Relaxed structures from a DFT study of the aqueous cleavage of the Si-O bond of Si(OH)3-OPO(OH)2 (a cluster model of phosphosilicate glass) by acid hydrolysis with H3O⁺; 3 further explicit waters

They can include metastable forms and fragments. Learned potentials proposed many of the starting structures.

The reactants' complex (14 H, 11 O, 1 P and 1 Si atoms, charge +1, singlet), relaxed in B3LYP-D4 in a continuum of water:
27
pbc="F F F"
O 2.176 0.215 -0.435
P 1.849 -1.142 0.076
O 2.176 -1.42 1.564
O 2.677 -2.198 -0.75
O 0.328 -1.493 -0.085
Si -1.017 -1.382 -1.038
O -2.081 -0.683 -0.005
O -0.755 -0.547 -2.39
O -1.456 -2.863 -1.534
O -0.738 2.17 -2.346
O 0.785 -0.178 3.267
O 0.588 2.178 -0.09
O -0.999 1.2 1.686
H 1.618 -0.896 2.275
H 2.575 -3.129 -0.482
H -3.004 -0.56 -0.276
H -0.761 0.442 -2.392
H -1.605 -3.569 -0.887
H -0.269 2.582 -3.09
H -1.617 2.584 -2.329
H 0.064 2.252 -0.951
H 1.313 0.464 3.768
H 0.121 0.358 2.766
H 1.258 1.411 -0.224
H -0.063 1.863 0.635
H -1.521 0.542 1.166
H -1.641 1.797 2.101

The products' complex (14 H, 11 O, 1 P and 1 Si atoms, charge +1, singlet), relaxed in B3LYP-D4 in a continuum of water:
27
pbc="F F F"
O 1.929 -0.505 1.227
P 1.849 0.947 1.558
O 3.007 1.454 2.501
O 0.597 1.328 2.415
O 1.932 1.885 0.311
Si -2.391 -0.272 0.605
O -2.135 1.058 -0.264
O -1.533 -0.152 2.008
O -4 -0.339 0.831
O -1.816 -1.654 -0.097
O 0.193 1.489 -1.558
O 1.071 -0.772 -2.833
O 0.774 -1.921 -0.511
H 3.905 1.4 2.129
H -0.221 0.764 2.265
H 1.259 1.72 -0.438
H -1.507 -0.901 2.624
H -4.389 -1.045 1.368
H -2.316 -2.06 -0.824
H 1.977 -0.738 -3.183
H 0.93 -1.519 -1.428
H -1.277 1.204 -0.743
H 0.124 2.25 -2.157
H 0.484 0.725 -2.114
H 0.529 -1.155 -3.543
H -0.217 -1.873 -0.341
H 1.242 -1.318 0.19

An intermediate (14 H, 11 O, 1 P and 1 Si atoms, charge +1, singlet), relaxed in B3LYP-D4 in a continuum of water:
27
pbc="F F F"
O 0.897 -0.056 -2.081
P 1.105 -1.395 -1.441
O 1.256 -2.582 -2.464
O 2.456 -1.536 -0.665
O -0.058 -1.742 -0.479
Si -1.282 -0.884 0.416
O -1.511 0.368 -0.644
O -2.349 -2.132 0.468
O -0.295 -0.59 1.715
O 2.282 0.246 1.291
O -0.623 2.862 0.156
O -2.748 0.04 1.51
O 1.634 1.956 -0.575
H 0.553 -2.648 -3.134
H 2.535 -0.909 0.117
H -0.87 0.377 -1.386
H -2.06 -2.94 0.017
H -0.71 -0.199 2.499
H 0.741 2.402 -0.283
H 1.4 -0.031 1.644
H 2.882 0.356 2.045
H -0.965 3.599 -0.375
H -1.155 2.074 -0.101
H -2.817 1.006 1.415
H -3.643 -0.314 1.37
H 1.38 1.246 -1.253
H 1.966 1.425 0.219

An intermediate (14 H, 11 O, 1 P and 1 Si atoms, charge +1, singlet), relaxed in B3LYP-D4 in a continuum of water:
27
pbc="F F F"
O 0.966 2.777 2.316
P 0.462 1.398 2.613
O 1.379 0.826 3.768
O -1.013 1.386 3.168
O 0.506 0.442 1.415
Si -0.568 -0.172 0.076
O -1.882 0.115 1.081
O 0.27 -1.614 0.105
O -1.579 -0.807 -1.23
O 1.236 3.183 -0.134
O 1.291 -2.951 -2.048
O -0.842 -2.172 -3.144
O 0.013 1.102 -0.875
H 1.126 -0.05 4.111
H -1.609 0.922 2.506
H -2.76 -0.14 0.763
H 0.939 -1.655 0.804
H -2.305 -0.234 -1.521
H 0.766 2.33 -0.503
H 1.176 3.083 0.913
H -1.195 -1.574 -2.311
H 2.091 -2.518 -2.386
H 1.053 -2.469 -1.216
H 0.065 -2.561 -2.814
H -1.458 -2.916 -3.273
H 2.175 3.148 -0.393
H -0.305 1.121 -1.79
